Relaxed point defects in Hf3ZrO8 (P-1)

Each is one defect in a periodic cell, named by the atoms that it adds and removes. Nearby atoms may have rearranged, and its site needn't be the most stable one. Unless it was free, the lattice is the bulk crystal's, which may come from another functional.

Ti in place of one Zr atom (Hf24O64TiZr7, charge -2, atomic moments summing to 1.7 μB), loosely relaxed in HSE06:
96
Lattice="1.7794 10.4583 -0.0022 -9.3587 5.2644 0.0025 -0.8717 -5.2199 10.3862" pbc="T T T"
Hf -0.416 4.15 0.246
Hf -5.573 4.174 0.217
Hf -4.696 9.381 0.239
Hf 0.449 9.382 0.229
O -2.093 0.786 0.897
O -6.333 6.044 0.882
O -1.232 6.013 0.914
O -5.416 11.287 0.869
O -8.747 7.736 1.193
O -3.528 7.726 1.248
O -4.46 2.499 1.254
O -4.024 5.128 1.322
O -9.128 5.155 1.331
O -3.113 10.36 1.323
O -8.268 10.451 1.266
O -7.781 13.002 1.259
O -6.739 3.429 1.71
O -1.653 3.408 1.701
O -5.819 8.648 1.681
O -0.729 8.623 1.702
Hf -0.866 1.56 2.39
Hf 0.022 6.727 2.375
Hf -5.171 6.831 2.378
Hf -4.236 11.998 2.367
Zr -8.459 3.741 2.82
Zr -3.345 3.731 2.819
Ti -7.621 8.934 2.814
Zr -2.447 8.934 2.81
O -2.625 1.814 3.465
O -6.83 7.03 3.5
O -1.701 7.047 3.483
O -5.924 12.308 3.475
O -0.233 0.097 3.853
O -4.929 2.754 3.94
O -4.468 5.381 3.868
O 0.59 5.391 3.909
O -4.017 7.981 3.944
O 1.104 7.955 3.916
O -3.561 10.611 3.857
O 0.081 2.649 3.975
O -2.155 4.447 4.32
O -7.271 4.463 4.328
O -1.248 9.674 4.31
O -6.355 9.718 4.375
Hf -8.02 6.378 4.945
Hf -7.115 11.524 4.935
Hf -3.781 1.102 4.97
Hf -2.891 6.332 4.969
Hf -1.31 -1.089 5.401
Hf -0.397 4.143 5.362
Hf -5.558 4.183 5.408
Hf -4.702 9.414 5.398
O -7.18 0.849 6.084
O -2.071 0.799 6.062
O -1.196 6.032 6.079
O -6.307 6.059 6.077
O -9.546 2.541 6.431
O -4.414 2.529 6.444
O -4.861 -0.094 6.532
O -9.115 5.14 6.517
O -3.987 5.123 6.522
O -3.53 7.743 6.454
O -8.635 7.776 6.461
O -8.217 10.37 6.537
O -2.514 -1.796 6.892
O -1.613 3.434 6.894
O -6.737 3.461 6.907
O -5.84 8.694 6.937
Zr 0.019 6.762 7.546
Zr -0.876 1.542 7.553
Zr -5.992 1.559 7.57
Zr -5.115 6.787 7.572
Hf -4.211 -1.498 8.013
Hf -8.455 3.75 8.004
Hf -3.313 3.73 8.006
Hf -7.558 8.972 8.016
O -7.711 1.875 8.678
O -2.586 1.854 8.68
O -6.829 7.099 8.68
O -1.694 7.084 8.679
O -0.208 0.131 9.03
O -4.414 5.384 9.043
O -0.651 -2.46 9.104
O -5.332 0.146 9.06
O -4.879 2.779 9.13
O 0.234 2.756 9.141
O 0.683 5.361 9.06
O -3.989 8.01 9.14
O -3.012 -0.764 9.49
O -7.253 4.486 9.481
O -2.118 4.462 9.492
O -6.37 9.707 9.503
Hf -8.905 1.148 10.168
Hf -3.769 1.104 10.177
Hf -8.026 6.347 10.19
Hf -2.874 6.339 10.17

Ti in place of one Zr atom (Hf24O64TiZr7, charge +1, atomic moments summing to 0.8 μB), loosely relaxed in HSE06:
96
Lattice="1.7794 10.4583 -0.0022 -9.3587 5.2644 0.0025 -0.8717 -5.2199 10.3862" pbc="T T T"
Hf -5.566 4.153 0.201
Hf -4.666 9.392 0.194
Hf 0.444 9.388 0.197
Hf -0.416 4.13 0.267
O -2.074 0.807 0.882
O -6.31 6.023 0.881
O -1.17 6.019 0.873
O -5.435 11.247 0.908
O -4.458 2.496 1.246
O -8.653 7.734 1.249
O -3.586 7.733 1.241
O -7.81 12.96 1.231
O -9.134 5.142 1.328
O -4 5.124 1.322
O -3.122 10.359 1.317
O -8.272 10.289 1.631
O -6.759 3.411 1.683
O -1.63 3.395 1.704
O -5.917 8.623 1.694
O -0.752 8.655 1.683
Hf -0.036 6.811 2.332
Hf -0.868 1.552 2.366
Hf -5.097 6.737 2.353
Hf -4.237 12.009 2.369
Zr -3.334 3.704 2.82
Zr -8.448 3.759 2.815
Ti -7.419 8.807 2.754
Zr -2.46 8.968 2.812
O -6.826 7.075 3.441
O -2.574 1.825 3.495
O -1.736 7.067 3.463
O -5.93 12.324 3.498
O -0.217 0.184 3.878
O -4.918 2.742 3.936
O 0.293 2.839 3.889
O -4.467 5.373 3.853
O -4.069 7.983 3.912
O 1.1 7.995 3.928
O -3.6 10.599 3.854
O 0.448 5.554 4.018
O -6.564 9.706 4.175
O -2.16 4.438 4.331
O -7.262 4.495 4.304
O -1.255 9.69 4.307
Hf -3.782 1.103 4.969
Hf -2.901 6.326 4.964
Hf -8.008 6.38 4.974
Hf -7.109 11.637 4.984
Hf -1.326 -1.052 5.418
Hf -0.454 4.105 5.435
Hf -5.566 4.165 5.41
Hf -4.689 9.385 5.387
O -7.222 0.782 6.043
O -1.158 6.036 6.027
O -2.086 0.807 6.086
O -6.307 6.05 6.062
O -4.431 2.514 6.447
O -9.541 2.553 6.446
O -8.675 7.76 6.441
O -3.543 7.756 6.418
O -4.913 -0.125 6.503
O -3.988 5.126 6.522
O -8.223 10.37 6.518
O -9.117 5.153 6.56
O -5.89 8.659 6.84
O -2.508 -1.795 6.895
O -6.759 3.436 6.888
O -1.632 3.421 6.92
Zr -6.007 1.543 7.562
Zr -0.879 1.527 7.596
Zr -5.1 6.78 7.555
Zr 0.021 6.768 7.571
Hf -4.2 -1.504 8.011
Hf -8.444 3.745 8.026
Hf -3.335 3.719 8.012
Hf -7.563 8.987 7.999
O -1.708 7.066 8.648
O -2.592 1.848 8.689
O -7.712 1.865 8.671
O -6.812 7.106 8.685
O -5.311 0.135 9.046
O -0.648 -2.47 9.133
O -0.181 0.134 9.143
O -4.896 2.762 9.123
O 0.249 2.768 9.113
O -4.453 5.362 9.064
O 0.694 5.36 9.054
O -3.994 7.997 9.112
O -2.999 -0.786 9.508
O -7.249 4.48 9.509
O -2.133 4.465 9.489
O -6.349 9.708 9.465
Hf -8.885 1.125 10.168
Hf -3.764 1.09 10.16
Hf -2.87 6.338 10.165
Hf -7.955 6.381 10.155
